Relaxed structures: F-43m ScAuSn(110) on I-42d CuInS2(110)

3 cells of ScAuSn(110) on 2 of CuInS2(110), with [1-1-2] along [1-10]; the film is strained by −0.6% and −1.6% in the plane and +1.0% along its normal. The learned potential PET-MAD placed the film on the substrate, for up to three pairs of terminations. DFT then relaxed up to 6 Å on each side of the interface, with the rest of the substrate held and the rest of the film rigid, and the same atoms of each slab alone.

The interface (30 Au, 24 Cu, 24 In, 48 S, 30 Sc and 30 Sn atoms), relaxed in r2SCAN+rVV10:
186
Lattice="4.4591 6.3681 0 -9.0945 6.3681 0 0 0 60.48" pbc="T T F"
S 1.046 3.769 7.796
S -1.272 10.137 7.796
S -1.075 0.843 7.92
S -3.393 7.211 7.92
In -5.427 5.997 8.528
In 1.35 5.997 8.528
Cu -0.854 2.984 8.596
Cu -3.172 9.352 8.596
Cu -4.719 3.312 9.778
Cu 2.058 3.312 9.778
S -2.435 3.916 9.865
In -9.027 6.399 9.945
In -2.251 6.399 9.945
S -4.753 10.284 9.865
S -6.765 7.344 10.085
S 0.012 7.344 10.085
S -5.639 4.064 11.77
S 1.138 4.064 11.77
In -1.183 3.179 11.88
Cu -5.688 6.367 11.88
Cu 1.089 6.367 11.88
In -3.501 9.547 11.88
S -3.504 7.072 12.005
S 3.273 7.072 12.005
S -6.908 7.072 13.717
S -0.131 7.072 13.717
Cu 0 0 13.829
In -4.547 3.184 13.829
In 2.229 3.184 13.829
Cu -2.318 6.368 13.829
S -2.231 4.072 13.942
S -4.549 10.441 13.942
S -1.072 0.888 15.66
S -3.39 7.256 15.66
Cu -1.159 3.184 15.773
In -5.706 6.368 15.773
In 1.071 6.368 15.773
Cu -3.477 9.552 15.773
S 1.028 3.888 15.886
S -1.29 10.256 15.886
S -2.36 3.888 17.604
S -4.678 10.256 17.604
In 0 0 17.716
Cu -4.547 3.184 17.716
Cu 2.23 3.184 17.716
In -2.318 6.368 17.716
S -6.778 7.256 17.829
S -0.001 7.257 17.829
S -5.619 4.072 19.547
S 1.157 4.073 19.547
In -1.159 3.184 19.66
Cu -5.706 6.368 19.66
Cu 1.071 6.368 19.66
In -3.477 9.552 19.66
S -3.519 7.072 19.773
S 3.257 7.072 19.773
S -6.908 7.072 21.491
S -0.131 7.072 21.491
Cu 0 0 21.603
In -4.547 3.184 21.603
In 2.23 3.184 21.603
Cu -2.318 6.368 21.603
S -2.231 4.072 21.716
S -4.549 10.441 21.716
S -1.072 0.888 23.434
S -3.39 7.256 23.434
Cu -1.159 3.184 23.547
In -5.706 6.368 23.547
In 1.071 6.368 23.547
Cu -3.477 9.552 23.547
S 1.028 3.888 23.66
S -1.29 10.256 23.66
S -4.684 10.322 25.35
S -2.358 3.858 25.416
Cu -0.061 9.508 25.443
Cu 2.244 3.251 25.492
In -2.292 6.323 25.471
S -6.819 7.34 25.464
In -0.05 0.084 25.571
S 0.006 7.233 25.662
Cu -5.582 6.274 27.041
S 1.03 4.041 27.241
In -3.292 9.53 27.243
S -5.477 4.001 27.393
Cu 1.026 6.298 27.527
S -3.491 7.063 27.545
In -1.32 3.284 27.621
S 3.14 7.165 27.611
S -7.017 7.086 28.669
S -4.643 10.502 29.095
In 2.089 3.179 29.33
Cu -9.062 6.376 29.351
Cu -3.381 6.169 29.668
In -6.003 5.101 29.798
S 0.704 6.229 29.838
S -2.123 4.274 29.856
Sc 0.189 4.535 31.5
Sn -4.293 7.585 31.646
Sc -4.429 10.747 31.593
Sn 0.257 1.069 31.684
Sn 0.21 7.714 31.737
Au -2.009 9.337 31.717
Sc -3.993 4.441 31.781
Au -1.882 2.675 31.926
Au -6.679 9.146 31.924
Au -4.233 6.016 34.029
Au 0.233 6.02 33.975
Sc -2.025 7.656 33.959
Au -4.325 12.305 34.037
Sn -1.961 4.419 34.087
Sn 2.475 4.402 34.056
Sc -6.541 7.542 34.069
Sc 2.53 7.541 34.084
Sn -2.042 10.78 34.051
Sn 0.292 1.193 36.33
Au -1.975 2.799 36.331
Sc -4.244 4.4 36.332
Sc 0.274 4.4 36.332
Sn -4.284 7.561 36.33
Sn 0.233 7.561 36.33
Au -6.552 9.167 36.331
Au -2.034 9.167 36.331
Sc -4.303 10.768 36.332
Sn -1.996 4.377 38.634
Sn 2.522 4.377 38.634
Au -4.263 5.983 38.635
Au 0.254 5.983 38.635
Sc -6.532 7.584 38.636
Sc -2.014 7.584 38.636
Sc 2.504 7.584 38.636
Sn -2.055 10.745 38.634
Au -4.322 12.351 38.635
Sn 0.292 1.193 40.938
Au -1.975 2.799 40.939
Sc -4.244 4.4 40.94
Sc 0.274 4.4 40.94
Sn -4.284 7.561 40.938
Sn 0.233 7.561 40.938
Au -6.552 9.167 40.939
Au -2.034 9.167 40.939
Sc -4.303 10.768 40.94
Sn -1.996 4.377 43.242
Sn 2.522 4.377 43.242
Au -4.263 5.983 43.243
Au 0.254 5.983 43.243
Sc -6.532 7.584 43.243
Sc -2.014 7.584 43.243
Sc 2.504 7.584 43.243
Sn -2.055 10.745 43.242
Au -4.322 12.351 43.243
Sn 0.292 1.193 45.546
Au -1.975 2.799 45.547
Sc -4.244 4.4 45.547
Sc 0.274 4.4 45.547
Sn -4.284 7.561 45.546
Sn 0.233 7.561 45.546
Au -6.552 9.167 45.547
Au -2.034 9.167 45.547
Sc -4.303 10.768 45.547
Sn -1.996 4.377 47.849
Sn 2.522 4.377 47.849
Sn -2.055 10.745 47.849
Au -4.263 5.983 47.85
Au 0.254 5.983 47.85
Sc -6.532 7.584 47.851
Sc -2.014 7.584 47.851
Sc 2.504 7.584 47.851
Au -4.322 12.351 47.85
Au -1.975 2.837 50.146
Au -6.552 9.205 50.146
Au -2.034 9.205 50.146
Sn 0.289 1.216 50.153
Sc -4.241 4.399 50.17
Sc 0.277 4.399 50.17
Sn -4.287 7.584 50.153
Sn 0.23 7.584 50.153
Sc -4.299 10.767 50.17
Au -4.278 5.856 52.41
Au 0.24 5.856 52.41
Sc -6.544 7.523 52.354
Sc -2.026 7.523 52.354
Sc 2.492 7.523 52.354
Au -4.337 12.224 52.41
Sn -2.014 4.237 52.7
Sn 2.503 4.237 52.7
Sn -2.073 10.605 52.7

The strained slab of F-43m ScAuSn(110) alone (30 Au, 30 Sc and 30 Sn atoms), relaxed in r2SCAN+rVV10:
90
Lattice="4.4591 6.3681 0 -9.0945 6.3681 0 0 0 34.56" pbc="T T F"
Sn 0.259 1.014 6.69
Sn -4.318 7.382 6.69
Sn 0.2 7.382 6.69
Au -2.011 2.664 7.036
Sc -4.271 4.314 7.025
Sc 0.247 4.314 7.025
Au -6.587 9.032 7.036
Au -2.069 9.032 7.036
Sc -4.33 10.682 7.025
Sn -2.004 4.393 9.217
Sn 2.514 4.393 9.217
Au -4.266 5.977 9.234
Au 0.252 5.976 9.234
Sc -6.531 7.573 9.226
Sc -2.013 7.573 9.226
Sc 2.505 7.573 9.226
Sn -2.063 10.761 9.217
Au -4.325 12.345 9.234
Sn 0.29 1.198 11.521
Au -1.977 2.804 11.521
Sc -4.246 4.405 11.522
Sc 0.272 4.405 11.522
Sn -4.286 7.566 11.521
Sn 0.231 7.566 11.521
Au -6.554 9.172 11.521
Au -2.036 9.172 11.521
Sc -4.305 10.773 11.522
Sn -1.998 4.382 13.824
Sn 2.52 4.382 13.824
Au -4.265 5.988 13.825
Au 0.252 5.988 13.825
Sc -6.534 7.589 13.826
Sc -2.016 7.589 13.826
Sc 2.502 7.589 13.826
Sn -2.057 10.75 13.824
Au -4.324 12.356 13.825
Sn 0.29 1.198 16.128
Au -1.977 2.804 16.129
Sc -4.246 4.405 16.13
Sc 0.272 4.405 16.13
Sn -4.286 7.566 16.128
Sn 0.231 7.566 16.128
Au -6.554 9.172 16.129
Au -2.036 9.172 16.129
Sc -4.305 10.773 16.13
Sn -1.998 4.382 18.432
Sn 2.52 4.382 18.432
Au -4.265 5.988 18.433
Au 0.252 5.988 18.433
Sc -6.534 7.589 18.433
Sc -2.016 7.589 18.433
Sc 2.502 7.589 18.433
Sn -2.057 10.75 18.432
Au -4.324 12.356 18.433
Sn 0.29 1.198 20.736
Au -1.977 2.804 20.737
Sc -4.246 4.405 20.737
Sc 0.272 4.405 20.737
Sn -4.286 7.566 20.736
Sn 0.231 7.566 20.736
Au -6.554 9.172 20.737
Au -2.036 9.172 20.737
Sc -4.305 10.773 20.737
Sn -1.998 4.382 23.039
Sn 2.52 4.382 23.039
Au -4.265 5.988 23.04
Au 0.252 5.988 23.04
Sc -6.534 7.589 23.041
Sc -2.016 7.589 23.041
Sc 2.502 7.589 23.041
Sn -2.057 10.75 23.039
Au -4.324 12.356 23.04
Sn 0.287 1.221 25.343
Au -1.977 2.842 25.336
Sn -4.289 7.589 25.343
Sn 0.228 7.589 25.343
Au -6.554 9.21 25.336
Au -2.036 9.21 25.336
Sc -4.243 4.404 25.36
Sc 0.275 4.404 25.36
Sc -4.301 10.772 25.36
Sc -6.546 7.528 27.544
Sc -2.028 7.528 27.544
Sc 2.49 7.528 27.544
Au -4.28 5.861 27.6
Au 0.238 5.861 27.6
Au -4.339 12.229 27.6
Sn -2.016 4.242 27.89
Sn 2.502 4.242 27.89
Sn -2.075 10.61 27.89
